Relaxed structures from a DFT study of these cases:
- Re (P63/mmc)
- pseudomorphic Re on monolayer WS2

They can include metastable forms and reference structures, such as a clean host or a free molecule. Learned potentials proposed many of the starting structures, and made any amorphous part.

Whole layers (ReS2W, net moment 1.2 μB), relaxed in r2SCAN+rVV10:
4
Lattice="3.1701 0 0 1.5851 2.7454 0 0 0 25.1" pbc="T T F"
S 1.585 1.83 1.972
W 3.17 0.915 3.501
S 1.585 0 5.233
Re 3.17 0.915 6.606

Whole layers (ReS2W, net moment 1 μB), relaxed in r2SCAN+rVV10:
4
Lattice="3.1701 0 0 1.5851 2.7454 0 0 0 25.1" pbc="T T F"
S 1.587 0.914 2.031
W 1.587 2.744 3.584
S 1.588 0.913 5.178
Re 1.577 0.92 7.38

Whole layers (ReS2W), relaxed in r2SCAN+rVV10:
4
Lattice="3.1701 0 0 1.5851 2.7454 0 0 0 25.1" pbc="T T F"
S 1.387 0.801 2.086
W 4.557 2.631 3.651
S 1.387 0.801 5.229
Re 4.557 2.631 6.606

Whole layers (ReS2W), relaxed in PBEsol:
4
Lattice="3.1463 0 0 1.5732 2.7248 0 0 0 24.9115" pbc="T T F"
S 1.573 0.908 1.984
W 0 0 3.553
S 1.573 0.908 5.14
Re 0 0 6.521

Whole layers (ReS2W), relaxed in rev-vdW-DF2:
4
Lattice="3.1733 0 0 1.5866 2.7482 0 0 0 25.1254" pbc="T T F"
S 1.587 0.916 2.003
W 0 0 3.58
S 1.587 0.916 5.18
Re 0 0 6.577

Whole layers (Re2S2W), relaxed in r2SCAN+rVV10:
5
Lattice="3.1701 0 0 1.5851 2.7454 0 0 0 25.1" pbc="T T F"
S 1.743 1.006 1.985
W 0.158 0.091 3.53
S 1.743 1.007 5.171
Re 0.159 0.092 6.753
Re 1.744 1.007 8.575

Whole layers (Re2S2W), relaxed in r2SCAN+rVV10:
5
Lattice="3.1701 0 0 1.5851 2.7454 0 0 0 25.1" pbc="T T F"
S 1.584 0.916 2.005
W 3.169 0.001 3.567
S 1.584 0.916 5.155
Re 1.583 0.916 7.595
Re 3.169 0.001 9.19

Whole layers (Re2S2W), relaxed in r2SCAN+rVV10:
5
Lattice="3.1701 0 0 1.5851 2.7454 0 0 0 25.1" pbc="T T F"
S 1.742 1.008 2.041
W 0.157 0.092 3.6
S 1.742 1.008 5.186
Re 1.742 1.008 7.635
Re 3.327 1.923 9.25

Whole layers (Re2S2W), relaxed in PBEsol:
5
Lattice="3.1463 0 0 1.5732 2.7248 0 0 0 24.9115" pbc="T T F"
S 1.573 1.635 1.626
W 3.146 0.726 3.193
S 1.573 1.635 4.785
Re 1.573 1.635 7.205
Re 3.146 0.727 8.842

Whole layers (Re2S2W), relaxed in rev-vdW-DF2:
5
Lattice="3.1733 0 0 1.5866 2.7482 0 0 0 25.1254" pbc="T T F"
S 1.586 1.651 1.645
W 3.173 0.735 3.221
S 1.586 1.65 4.822
Re 1.587 1.646 7.274
Re 3.174 0.73 8.9

Whole layers (Re3S2W), relaxed in r2SCAN+rVV10:
6
Lattice="3.1701 0 0 1.5851 2.7454 0 0 0 25.1" pbc="T T F"
S 1.585 1.65 1.652
W 3.17 0.735 3.21
S 1.585 1.65 4.794
Re 1.586 1.644 7.169
Re 3.171 0.727 9.024
Re 1.585 1.644 10.775

Whole layers (Re3S2W), relaxed in r2SCAN+rVV10:
6
Lattice="3.1701 0 0 1.5851 2.7454 0 0 0 25.1" pbc="T T F"
S 1.627 1.622 1.638
W 3.212 0.707 3.195
S 1.633 1.618 4.777
Re 1.573 1.658 7.163
Re 3 0.826 9.028
Re 3.222 2.534 10.823

Whole layers (Re3S2W), relaxed in r2SCAN+rVV10:
6
Lattice="3.1701 0 0 1.5851 2.7454 0 0 0 25.1" pbc="T T F"
S 1.41 1.546 1.672
W 2.995 0.631 3.229
S 1.403 1.542 4.811
Re 1.466 1.578 7.197
Re 3.204 0.751 9.061
Re 2.994 2.46 10.855

Whole layers (Re3S2W), relaxed in r2SCAN+rVV10:
6
Lattice="3.1701 0 0 1.5851 2.7454 0 0 0 25.1" pbc="T T F"
S 1.584 0.917 2.004
W 3.169 0.002 3.559
S 1.584 0.917 5.138
Re 1.583 0.915 7.508
Re 3.168 1.83 9.36
Re 3.168 0 11.114

Whole layers (Re3S2W), relaxed in r2SCAN+rVV10:
6
Lattice="3.1701 0 0 1.5851 2.7454 0 0 0 25.1" pbc="T T F"
S 1.583 0.916 2.003
W 3.168 0.001 3.559
S 1.583 0.915 5.14
Re 1.583 0.915 7.501
Re 3.169 1.833 9.368
Re 1.584 0.917 11.112

Whole layers (Re3S2W), relaxed in r2SCAN+rVV10:
6
Lattice="3.1701 0 0 1.5851 2.7454 0 0 0 25.1" pbc="T T F"
S 1.764 1.022 2.022
W 0.179 0.106 3.579
S 1.767 1.023 5.157
Re 1.701 0.983 7.531
Re 3.128 1.806 9.402
Re 0.169 0.098 11.191

Whole layers (Re3S2W), relaxed in r2SCAN+rVV10:
6
Lattice="3.1701 0 0 1.5851 2.7454 0 0 0 25.1" pbc="T T F"
S 1.585 0.915 1.945
W 0 0 3.499
S 1.585 0.915 5.107
Re 0 0 6.627
Re 1.585 0.915 8.75
Re 3.17 1.831 10.382

Whole layers (Re3S2W), relaxed in r2SCAN+rVV10:
6
Lattice="3.1701 0 0 1.5851 2.7454 0 0 0 25.1" pbc="T T F"
S 1.455 0.84 1.968
W 4.625 2.67 3.516
S 1.454 0.84 5.139
Re 4.623 2.669 6.668
Re 1.449 0.837 8.731
Re 4.621 2.668 10.487

Whole layers (Re3S2W), relaxed in PBEsol:
6
Lattice="3.1463 0 0 1.5732 2.7248 0 0 0 24.9115" pbc="T T F"
S 1.757 1.018 1.972
W 0.184 0.109 3.534
S 1.761 1.02 5.118
Re 1.678 0.971 7.478
Re 3.086 1.78 9.364
Re 0.177 0.103 11.172

Whole layers (Re3S2W), relaxed in rev-vdW-DF2:
6
Lattice="3.1733 0 0 1.5866 2.7482 0 0 0 25.1254" pbc="T T F"
S 1.769 1.026 1.998
W 0.182 0.11 3.568
S 1.773 1.028 5.161
Re 1.697 0.982 7.55
Re 3.121 1.797 9.436
Re 0.175 0.1 11.242
